Relaxed structures: P3121 Te(10-10) on P-3m1 TiS2(0001)

3 cells of Te(10-10) on 8 of TiS2(0001), with [0001] along [1-100]; the film is strained by +1.9% and −0.7% in the plane and +0.1% along its normal. The learned potential PET-MAD placed the film on the substrate, for up to three pairs of terminations. DFT then relaxed up to 6 Å on each side of the interface, with the rest of the substrate held and the rest of the film rigid, and the same atoms of each slab alone.

The interface (S64Te54Ti32), relaxed in r2SCAN+rVV10:
150
Lattice="0 5.9101 0 -13.6487 0 0 0 0 57.6" pbc="T T F"
S -11.944 0.979 6.668
S -8.532 0.979 6.668
S -5.12 0.979 6.668
S -1.708 0.979 6.668
S -10.238 3.934 6.668
S -6.826 3.934 6.668
S -3.414 3.934 6.668
S -0.002 3.934 6.668
Ti -11.947 2.942 8.08
Ti -8.535 2.942 8.08
Ti -5.123 2.942 8.08
Ti -1.711 2.942 8.08
Ti -10.242 5.897 8.08
Ti -6.829 5.897 8.08
Ti -3.417 5.897 8.08
Ti -0.005 5.897 8.08
S -10.238 1.965 9.484
S -6.826 1.965 9.484
S -3.414 1.965 9.484
S -0.002 1.965 9.484
S -11.944 4.92 9.484
S -8.532 4.92 9.484
S -5.12 4.92 9.484
S -1.708 4.92 9.484
S -11.943 0.985 12.394
S -8.53 0.985 12.394
S -5.118 0.985 12.394
S -1.706 0.985 12.394
S -10.236 3.94 12.394
S -6.824 3.94 12.394
S -3.412 3.94 12.394
S 0 3.94 12.394
Ti -10.236 0 13.801
Ti -6.824 0 13.801
Ti -3.412 0 13.801
Ti 0 0 13.801
Ti -11.943 2.955 13.801
Ti -8.53 2.955 13.801
Ti -5.118 2.955 13.801
Ti -1.706 2.955 13.801
S -10.236 1.97 15.207
S -6.824 1.97 15.207
S -3.412 1.97 15.207
S 0 1.97 15.207
S -11.943 4.925 15.207
S -8.53 4.925 15.207
S -5.118 4.925 15.207
S -1.706 4.925 15.207
S -11.943 0.985 18.118
S -8.53 0.985 18.118
S -5.118 0.985 18.118
S -1.706 0.985 18.118
S -10.236 3.94 18.118
S -6.824 3.94 18.118
S -3.412 3.94 18.118
S 0 3.94 18.118
Ti -10.236 0 19.525
Ti -6.824 0 19.525
Ti -3.412 0 19.525
Ti 0 0 19.525
Ti -11.943 2.955 19.525
Ti -8.53 2.955 19.525
Ti -5.118 2.955 19.525
Ti -1.706 2.955 19.525
S -10.236 1.97 20.931
S -6.824 1.97 20.931
S -3.412 1.97 20.931
S 0 1.97 20.931
S -11.943 4.925 20.931
S -8.53 4.925 20.931
S -5.118 4.925 20.931
S -1.706 4.925 20.931
S -11.952 0.998 23.84
S -8.54 1.006 23.828
S -5.118 0.996 23.825
S -1.707 0.988 23.837
S -3.411 3.948 23.834
S -0.007 3.945 23.843
S -10.247 3.958 23.837
S -6.828 3.96 23.828
Ti -10.246 0.028 25.235
Ti -6.825 0.036 25.223
Ti -3.411 0.012 25.235
Ti -0.007 0.005 25.24
Ti -11.95 2.968 25.236
Ti -8.533 2.977 25.213
Ti -5.121 2.966 25.217
Ti -1.716 2.957 25.243
S -6.828 1.994 26.647
S -3.422 1.974 26.645
S -11.943 4.939 26.648
S -5.128 4.943 26.637
S -8.533 4.956 26.625
S -10.235 1.993 26.66
S -0.006 1.971 26.655
S -1.714 4.928 26.662
Te -8.75 3.747 29.567
Te -13.258 3.789 29.57
Te -4.241 3.802 29.597
Te -11.576 5.797 30.524
Te -7.063 5.767 30.5
Te -2.505 5.791 30.496
Te -13.385 1.84 31.566
Te -8.838 1.819 31.593
Te -4.282 1.829 31.583
Te -11.169 3.799 33.38
Te -6.622 3.795 33.378
Te -2.072 3.797 33.38
Te -9.386 5.756 34.402
Te -4.837 5.756 34.402
Te -0.287 5.756 34.402
Te -11.15 1.821 35.433
Te -6.6 1.821 35.433
Te -2.051 1.821 35.433
Te -13.44 3.787 37.248
Te -8.891 3.787 37.248
Te -4.341 3.787 37.248
Te -11.661 5.756 38.275
Te -7.112 5.756 38.275
Te -2.562 5.756 38.275
Te -13.425 1.821 39.307
Te -8.875 1.821 39.307
Te -4.326 1.821 39.307
Te -11.165 3.787 41.121
Te -6.616 3.787 41.121
Te -2.066 3.787 41.121
Te -9.386 5.756 42.149
Te -4.837 5.756 42.149
Te -0.287 5.756 42.149
Te -11.15 1.821 43.181
Te -6.6 1.821 43.181
Te -2.051 1.821 43.181
Te -13.44 3.787 44.995
Te -8.891 3.787 44.995
Te -4.341 3.787 44.995
Te -11.661 5.756 46.023
Te -7.112 5.756 46.023
Te -2.562 5.756 46.023
Te -13.434 1.818 47.033
Te -8.885 1.818 47.033
Te -4.335 1.818 47.033
Te -11.169 3.824 48.905
Te -6.62 3.824 48.905
Te -2.07 3.824 48.905
Te -9.405 5.776 50.013
Te -4.855 5.776 50.013
Te -0.305 5.776 50.013
Te -11.088 1.865 50.928
Te -6.539 1.865 50.928
Te -1.989 1.865 50.928

The strained slab of P3121 Te(10-10) alone (Te54), relaxed in r2SCAN+rVV10:
54
Lattice="0 5.9101 0 -13.6487 0 0 0 0 34.56" pbc="T T F"
Te -13.393 3.763 6.6
Te -8.843 3.762 6.599
Te -4.293 3.763 6.599
Te -11.692 5.757 7.543
Te -7.142 5.757 7.543
Te -2.593 5.757 7.543
Te -13.464 1.809 8.604
Te -8.914 1.809 8.604
Te -4.365 1.809 8.604
Te -11.198 3.806 10.454
Te -6.648 3.805 10.454
Te -2.099 3.805 10.454
Te -9.427 5.774 11.469
Te -4.878 5.774 11.469
Te -0.328 5.774 11.469
Te -11.191 1.839 12.501
Te -6.641 1.839 12.501
Te -2.092 1.839 12.501
Te -13.481 3.805 14.315
Te -8.931 3.805 14.315
Te -4.382 3.805 14.315
Te -11.702 5.774 15.343
Te -7.152 5.774 15.343
Te -2.603 5.774 15.343
Te -13.466 1.839 16.375
Te -8.916 1.839 16.375
Te -4.366 1.839 16.375
Te -11.206 3.805 18.189
Te -6.657 3.805 18.189
Te -2.107 3.805 18.189
Te -9.427 5.774 19.217
Te -4.878 5.774 19.217
Te -0.328 5.774 19.217
Te -11.191 1.839 20.248
Te -6.641 1.839 20.248
Te -2.092 1.839 20.248
Te -13.481 3.805 22.063
Te -8.931 3.805 22.063
Te -4.382 3.805 22.063
Te -11.702 5.774 23.09
Te -7.152 5.774 23.09
Te -2.603 5.774 23.09
Te -13.475 1.837 24.101
Te -8.926 1.837 24.101
Te -4.376 1.837 24.101
Te -11.21 3.842 25.973
Te -6.66 3.842 25.973
Te -2.111 3.842 25.973
Te -9.445 5.795 27.08
Te -4.896 5.795 27.08
Te -0.346 5.795 27.08
Te -11.129 1.883 27.996
Te -6.58 1.883 27.996
Te -2.03 1.883 27.996
